Relaxed surfaces of CuRh2Ir2 (R-3m)

Miller indices refer to the conventional cell with roughly a = 2.7 Å, c = 32.4 Å. A slab's termination, or an adsorbate's site, needn't be the most stable one. Unless it was free, the lattice is the bulk crystal's, which may come from another functional.

A (0001) slab (1 Cu, 2 Ir and 2 Rh atoms), relaxed in r2SCAN with the first atom held:
5
Lattice="2.6951 0 0 -1.3475 2.334 0 0 0 23.0416" pbc="T T F"
Ir 0 1.556 11.47
Cu 0 0 7.198
Rh 1.348 0.778 9.273
Ir 0 0 13.665
Rh 1.348 0.778 15.834

A (0001) slab with H2O added as an adsorbate (7 Cu, 2 H, 14 Ir, 1 O and 14 Rh atoms), relaxed in r2SCAN with the first 21 atoms held:
38
Lattice="-1.3475 7.002 0 -6.7377 2.334 0 0 0 23.0416" pbc="T T F"
Cu 0 0 5.948
Cu -4.043 2.334 5.948
Cu -1.348 2.334 5.948
Cu -5.39 4.668 5.948
Cu -2.695 4.668 5.948
Cu -6.738 7.002 5.948
Cu -4.043 7.002 5.948
Rh -1.348 0.778 8.023
Rh -5.39 3.112 8.023
Rh -2.695 3.112 8.023
Rh -6.738 5.446 8.023
Rh -4.043 5.446 8.023
Rh -1.348 5.446 8.023
Rh -5.39 7.78 8.023
Ir -2.695 1.556 10.22
Ir -6.738 3.89 10.22
Ir -4.043 3.89 10.22
Ir -1.348 3.89 10.22
Ir -5.39 6.224 10.22
Ir -2.695 6.224 10.22
Ir -6.738 8.558 10.22
Ir -4.043 2.333 12.402
Ir -1.344 2.336 12.423
Ir -5.394 4.67 12.421
Ir -2.694 4.667 12.406
Ir -6.737 6.995 12.426
Ir -4.044 7.002 12.406
Ir -1.347 7.001 12.408
Rh -1.352 0.766 14.577
Rh -5.384 3.102 14.575
Rh -2.708 3.113 14.576
Rh -4.029 5.449 14.576
Rh -6.738 5.453 14.631
Rh -1.357 5.458 14.577
Rh -5.383 7.792 14.576
O -6.731 5.359 16.902
H -0.741 2.426 17.041
H -5.942 4.813 17.04

A (0001) slab with H2O added as an adsorbate (7 Cu, 2 H, 14 Ir, 1 O and 14 Rh atoms), relaxed in r2SCAN with the first 14 atoms held:
38
Lattice="-1.3475 7.002 0 -6.7377 2.334 0 0 0 23.0416" pbc="T T F"
Rh -1.348 0.778 5.958
Rh -5.39 3.112 5.958
Rh -2.695 3.112 5.958
Rh -6.738 5.446 5.958
Rh -4.043 5.446 5.958
Rh -1.348 5.446 5.958
Rh -5.39 7.78 5.958
Ir 0 0 8.127
Ir -4.043 2.334 8.127
Ir -1.348 2.334 8.127
Ir -5.39 4.668 8.127
Ir -2.695 4.668 8.127
Ir -6.738 7.002 8.127
Ir -4.043 7.002 8.127
Ir -2.693 1.554 10.319
Ir -6.739 3.89 10.32
Ir -4.047 3.888 10.319
Ir -1.349 3.892 10.321
Ir -5.391 6.224 10.313
Ir -2.697 6.223 10.32
Ir -6.738 8.558 10.319
Rh -1.344 0.776 12.531
Rh -5.395 3.109 12.536
Rh -2.697 3.111 12.497
Rh -6.737 5.44 12.508
Rh -4.041 5.449 12.509
Rh -1.349 5.451 12.532
Rh -5.397 7.781 12.509
Cu -3.999 2.32 14.589
Cu -1.361 2.377 14.582
Cu -2.726 4.634 14.579
Cu -5.377 4.701 14.588
Cu -6.726 6.975 14.586
Cu -4.078 6.998 14.582
Cu -6.721 2.339 14.661
O -1.489 6.972 16.842
H -0.863 0.592 17.004
H -1.872 6.099 17

A (0001) slab with NH3 added as an adsorbate (7 Cu, 3 H, 14 Ir, 1 N and 14 Rh atoms), relaxed in r2SCAN with the first 21 atoms held:
39
Lattice="-1.3475 7.002 0 -6.7377 2.334 0 0 0 23.0416" pbc="T T F"
Cu 0 0 5.948
Cu -4.043 2.334 5.948
Cu -1.348 2.334 5.948
Cu -5.39 4.668 5.948
Cu -2.695 4.668 5.948
Cu -6.738 7.002 5.948
Cu -4.043 7.002 5.948
Rh -1.348 0.778 8.023
Rh -5.39 3.112 8.023
Rh -2.695 3.112 8.023
Rh -6.738 5.446 8.023
Rh -4.043 5.446 8.023
Rh -1.348 5.446 8.023
Rh -5.39 7.78 8.023
Ir -2.695 1.556 10.22
Ir -6.738 3.89 10.22
Ir -4.043 3.89 10.22
Ir -1.348 3.89 10.22
Ir -5.39 6.224 10.22
Ir -2.695 6.224 10.22
Ir -6.738 8.558 10.22
Ir -6.737 2.334 12.407
Ir -4.042 2.334 12.406
Ir -1.342 2.339 12.426
Ir -5.397 4.67 12.426
Ir -2.695 4.667 12.408
Ir -6.736 6.995 12.426
Ir -4.043 7.002 12.408
Rh -1.353 0.764 14.577
Rh -5.383 3.098 14.577
Rh -2.71 3.113 14.577
Rh -4.027 5.449 14.577
Rh -1.357 5.458 14.577
Rh -5.381 7.793 14.577
Rh -6.737 5.446 14.666
N -6.736 5.446 16.807
H -0.825 2.63 17.145
H -5.906 4.971 17.144
H -6.74 6.402 17.145

A (0001) slab with NH3 added as an adsorbate (7 Cu, 3 H, 14 Ir, 1 N and 14 Rh atoms), relaxed in r2SCAN with the first 14 atoms held:
39
Lattice="-1.3475 7.002 0 -6.7377 2.334 0 0 0 23.0416" pbc="T T F"
Rh -1.348 0.778 5.958
Rh -5.39 3.112 5.958
Rh -2.695 3.112 5.958
Rh -6.738 5.446 5.958
Rh -4.043 5.446 5.958
Rh -1.348 5.446 5.958
Rh -5.39 7.78 5.958
Ir 0 0 8.127
Ir -4.043 2.334 8.127
Ir -1.348 2.334 8.127
Ir -5.39 4.668 8.127
Ir -2.695 4.668 8.127
Ir -6.738 7.002 8.127
Ir -4.043 7.002 8.127
Ir -2.696 1.555 10.321
Ir -6.737 3.89 10.321
Ir -4.039 3.889 10.32
Ir -1.348 3.891 10.321
Ir -5.393 6.222 10.32
Ir -2.696 6.227 10.32
Ir -6.738 8.558 10.312
Rh -1.348 0.784 12.54
Rh -5.398 3.114 12.507
Rh -2.69 3.11 12.54
Rh -6.742 5.443 12.54
Rh -4.043 5.446 12.494
Rh -1.345 5.438 12.507
Rh -5.384 7.786 12.507
Cu -4.087 2.333 14.585
Cu -5.336 4.653 14.583
Cu -2.709 4.722 14.583
Cu -6.717 7.041 14.585
Cu -4.082 6.963 14.583
Cu -8.062 9.298 14.585
Cu -1.348 2.334 14.694
N -1.348 2.334 16.752
H -1.348 1.384 17.107
H -2.17 2.809 17.107
H -7.262 5.143 17.107
